Relaxed structures: Fm-3m CdF2(111) on Fm-3m Ar(111)

7 cells of CdF2(111) on 7 of Ar(111), with [3-2-1] along [2-31]; the film is strained by −3.8% and −3.8% in the plane and +5.5% along its normal. The learned potential PET-MAD placed the film on the substrate, for up to three pairs of terminations. DFT then relaxed up to 6 Å on each side of the interface, with the rest of the substrate held and the rest of the film rigid, and the same atoms of each slab alone.

The interface (49 Ar, 42 Cd and 84 F atoms), relaxed in r2SCAN+rVV10:
175
Lattice="-1.8302 9.5098 0 -7.3206 -6.3399 0 0 0 53.76" pbc="T T F"
Ar -5.524 -3.183 6.97
Ar -7.355 -0.013 6.97
Ar -3.694 -0.013 6.97
Ar -0.034 -0.013 6.97
Ar -5.524 3.157 6.97
Ar -1.864 3.157 6.97
Ar -3.694 6.327 6.97
Ar -7.363 -2.132 10.059
Ar -3.703 -2.132 10.059
Ar -5.533 1.038 10.059
Ar -1.873 1.038 10.059
Ar -7.363 4.208 10.059
Ar -3.703 4.208 10.059
Ar -1.873 7.378 10.059
Ar -7.321 -4.227 13.198
Ar -5.49 -1.057 13.198
Ar -1.83 -1.057 13.198
Ar -7.321 2.113 13.198
Ar -3.66 2.113 13.198
Ar -5.49 5.283 13.198
Ar -1.83 5.283 13.198
Ar -5.49 -3.17 16.187
Ar -7.321 0 16.187
Ar -3.66 0 16.187
Ar 0 0 16.187
Ar -5.49 3.17 16.187
Ar -1.83 3.17 16.187
Ar -3.66 6.34 16.187
Ar -7.321 -2.113 19.175
Ar -3.66 -2.113 19.175
Ar -5.49 1.057 19.175
Ar -1.83 1.057 19.175
Ar -7.321 4.227 19.175
Ar -3.66 4.227 19.175
Ar -1.83 7.396 19.175
Ar -7.225 2.044 22.304
Ar -3.558 2.002 22.314
Ar -5.351 5.204 22.318
Ar -7.2 -4.328 22.364
Ar -5.374 -1.149 22.413
Ar -1.689 5.18 22.387
Ar -1.707 -1.151 22.503
Ar -7.098 -2.432 25.663
Ar -3.677 -1.095 25.904
Ar -0.285 0.27 25.883
Ar -6.529 1.159 25.931
Ar -6.061 4.789 25.941
Ar -2.653 6.176 25.888
Ar -3.131 2.552 25.971
F -6.189 -4.464 28.617
F -5.667 -0.848 28.616
F -2.267 0.514 28.617
F -8.543 1.419 28.617
F -5.144 2.78 28.62
F -1.739 4.138 28.616
F -4.62 6.401 28.615
Cd -6.971 -2.505 29.494
Cd -3.573 -1.147 29.487
Cd -0.174 0.213 29.488
Cd -6.449 1.116 29.487
Cd -3.049 2.476 29.488
Cd -5.927 4.741 29.489
Cd -2.527 6.099 29.488
F -4.878 -2.807 30.341
F -7.757 -0.542 30.341
F -4.356 0.815 30.339
F -0.959 2.175 30.341
F -7.233 3.079 30.34
F -3.833 4.438 30.338
F -3.311 8.062 30.339
F -6.971 -2.506 31.915
F -3.572 -1.146 31.913
F -0.172 0.212 31.913
F -6.448 1.118 31.912
F -3.05 2.476 31.913
F -5.923 4.74 31.913
F -2.525 6.099 31.914
Cd -4.878 -2.808 32.762
Cd -7.754 -0.542 32.763
Cd -4.356 0.816 32.762
Cd -0.958 2.174 32.763
Cd -7.231 3.08 32.762
Cd -3.832 4.438 32.762
Cd -3.31 8.061 32.761
F -6.186 -4.468 33.608
F -5.663 -0.846 33.609
F -2.264 0.513 33.609
F -8.539 1.419 33.609
F -5.14 2.778 33.61
F -1.74 4.136 33.609
F -4.617 6.401 33.609
F -4.88 -2.804 35.179
F -7.756 -0.539 35.179
F -4.357 0.819 35.179
F -0.959 2.178 35.179
F -7.233 3.083 35.179
F -3.835 4.442 35.179
F -3.312 8.065 35.179
Cd -6.188 -4.464 36.024
Cd -5.666 -0.841 36.024
Cd -2.267 0.517 36.024
Cd -8.542 1.423 36.024
Cd -5.143 2.781 36.024
Cd -1.744 4.14 36.024
Cd -4.62 6.404 36.024
F -6.973 -2.502 36.868
F -3.574 -1.144 36.868
F -0.176 0.215 36.868
F -6.45 1.121 36.868
F -3.051 2.479 36.868
F -5.928 4.743 36.868
F -2.529 6.102 36.868
F -6.188 -4.464 38.456
F -5.665 -0.841 38.456
F -2.266 0.517 38.456
F -8.541 1.423 38.456
F -5.142 2.781 38.456
F -1.743 4.14 38.456
F -4.619 6.404 38.456
Cd -6.973 -2.502 39.301
Cd -3.574 -1.143 39.301
Cd -0.175 0.215 39.301
Cd -6.45 1.121 39.301
Cd -3.051 2.479 39.301
Cd -5.927 4.744 39.301
Cd -2.528 6.102 39.301
F -4.882 -2.804 40.146
F -7.758 -0.54 40.146
F -4.359 0.819 40.146
F -0.96 2.177 40.146
F -7.235 3.083 40.146
F -3.836 4.441 40.146
F -3.313 8.064 40.146
F -6.971 -2.499 41.715
F -3.572 -1.141 41.715
F -0.174 0.218 41.715
F -6.449 1.123 41.715
F -3.05 2.482 41.715
F -5.926 4.746 41.715
F -2.527 6.105 41.715
Cd -4.88 -2.801 42.57
Cd -7.756 -0.537 42.57
Cd -4.357 0.822 42.57
Cd -0.959 2.18 42.57
Cd -7.233 3.086 42.57
Cd -3.835 4.444 42.57
Cd -3.312 8.067 42.57
F -6.187 -4.462 43.403
F -5.664 -0.839 43.403
F -2.265 0.519 43.403
F -8.54 1.425 43.403
F -5.141 2.784 43.403
F -1.742 4.142 43.403
F -4.618 6.406 43.403
F -4.878 -2.801 44.969
F -7.754 -0.537 44.969
F -4.356 0.822 44.969
F -0.957 2.18 44.969
F -7.232 3.086 44.969
F -3.833 4.444 44.969
F -3.31 8.067 44.969
Cd -6.186 -4.462 45.838
Cd -5.663 -0.84 45.838
Cd -2.264 0.519 45.838
Cd -8.539 1.425 45.838
Cd -5.14 2.783 45.838
Cd -1.741 4.142 45.838
Cd -4.617 6.406 45.838
F -6.972 -2.5 46.704
F -3.573 -1.141 46.704
F -0.174 0.217 46.704
F -6.449 1.123 46.704
F -3.05 2.481 46.704
F -5.926 4.746 46.704
F -2.527 6.104 46.704

The strained slab of Fm-3m CdF2(111) alone (42 Cd and 84 F atoms), relaxed in r2SCAN+rVV10:
126
Lattice="-1.8302 9.5098 0 -7.3206 -6.3399 0 0 0 32" pbc="T T F"
F -6.177 -4.468 6.964
F -5.654 -0.845 6.965
F -2.255 0.513 6.964
F -8.53 1.419 6.964
F -5.132 2.777 6.964
F -1.733 4.136 6.964
F -4.609 6.4 6.965
Cd -6.962 -2.506 7.834
Cd -3.562 -1.147 7.835
Cd -0.164 0.212 7.835
Cd -6.439 1.117 7.836
Cd -3.04 2.475 7.835
Cd -5.916 4.739 7.834
Cd -2.517 6.098 7.834
F -4.87 -2.808 8.68
F -7.747 -0.543 8.681
F -4.348 0.815 8.681
F -0.948 2.174 8.68
F -7.223 3.08 8.681
F -3.824 4.438 8.68
F -3.301 8.061 8.68
F -6.962 -2.506 10.25
F -3.563 -1.147 10.251
F -0.164 0.211 10.251
F -6.439 1.117 10.252
F -3.041 2.475 10.251
F -5.916 4.74 10.251
F -2.517 6.098 10.251
Cd -4.871 -2.808 11.1
Cd -7.746 -0.544 11.1
Cd -4.348 0.814 11.1
Cd -0.949 2.173 11.1
Cd -7.223 3.079 11.1
Cd -3.825 4.437 11.1
Cd -3.302 8.06 11.1
F -6.178 -4.468 11.944
F -5.655 -0.846 11.945
F -2.256 0.513 11.944
F -8.531 1.418 11.944
F -5.132 2.777 11.945
F -1.734 4.135 11.945
F -4.61 6.399 11.944
F -4.871 -2.809 13.515
F -7.747 -0.545 13.515
F -4.348 0.814 13.515
F -0.95 2.172 13.515
F -7.224 3.078 13.515
F -3.825 4.437 13.515
F -3.303 8.059 13.515
Cd -6.179 -4.469 14.36
Cd -5.657 -0.846 14.36
Cd -2.258 0.512 14.36
Cd -8.533 1.418 14.36
Cd -5.134 2.776 14.36
Cd -1.735 4.135 14.36
Cd -4.611 6.399 14.36
F -6.964 -2.507 15.204
F -3.565 -1.149 15.204
F -0.167 0.21 15.204
F -6.441 1.115 15.204
F -3.042 2.474 15.204
F -5.918 4.738 15.204
F -2.519 6.097 15.204
F -6.179 -4.469 16.792
F -5.656 -0.846 16.792
F -2.257 0.512 16.792
F -8.532 1.418 16.792
F -5.133 2.776 16.792
F -1.734 4.135 16.792
F -4.61 6.399 16.792
Cd -6.964 -2.507 17.637
Cd -3.565 -1.148 17.637
Cd -0.166 0.21 17.637
Cd -6.441 1.116 17.637
Cd -3.042 2.474 17.637
Cd -5.918 4.739 17.637
Cd -2.519 6.097 17.637
F -4.873 -2.809 18.482
F -7.748 -0.545 18.482
F -4.35 0.814 18.482
F -0.951 2.172 18.482
F -7.226 3.078 18.482
F -3.827 4.436 18.482
F -3.304 8.059 18.482
F -6.962 -2.505 20.051
F -3.563 -1.146 20.051
F -0.165 0.213 20.051
F -6.439 1.118 20.051
F -3.041 2.477 20.051
F -5.917 4.741 20.051
F -2.518 6.1 20.051
Cd -4.871 -2.806 20.906
Cd -7.747 -0.542 20.906
Cd -4.348 0.816 20.906
Cd -0.95 2.175 20.906
Cd -7.224 3.081 20.906
Cd -3.825 4.439 20.906
Cd -3.303 8.062 20.906
F -6.178 -4.467 21.739
F -5.655 -0.844 21.739
F -2.256 0.514 21.739
F -8.531 1.42 21.739
F -5.132 2.779 21.739
F -1.733 4.137 21.739
F -4.609 6.401 21.739
F -4.869 -2.806 23.305
F -7.745 -0.542 23.305
F -4.346 0.817 23.305
F -0.948 2.175 23.305
F -7.223 3.081 23.305
F -3.824 4.439 23.305
F -3.301 8.062 23.305
Cd -6.177 -4.468 24.174
Cd -5.654 -0.845 24.174
Cd -2.255 0.514 24.174
Cd -8.53 1.42 24.174
Cd -5.131 2.778 24.174
Cd -1.732 4.137 24.174
Cd -4.608 6.401 24.174
F -6.963 -2.505 25.04
F -3.564 -1.147 25.04
F -0.165 0.212 25.04
F -6.44 1.118 25.04
F -3.041 2.476 25.04
F -5.917 4.74 25.04
F -2.518 6.099 25.04
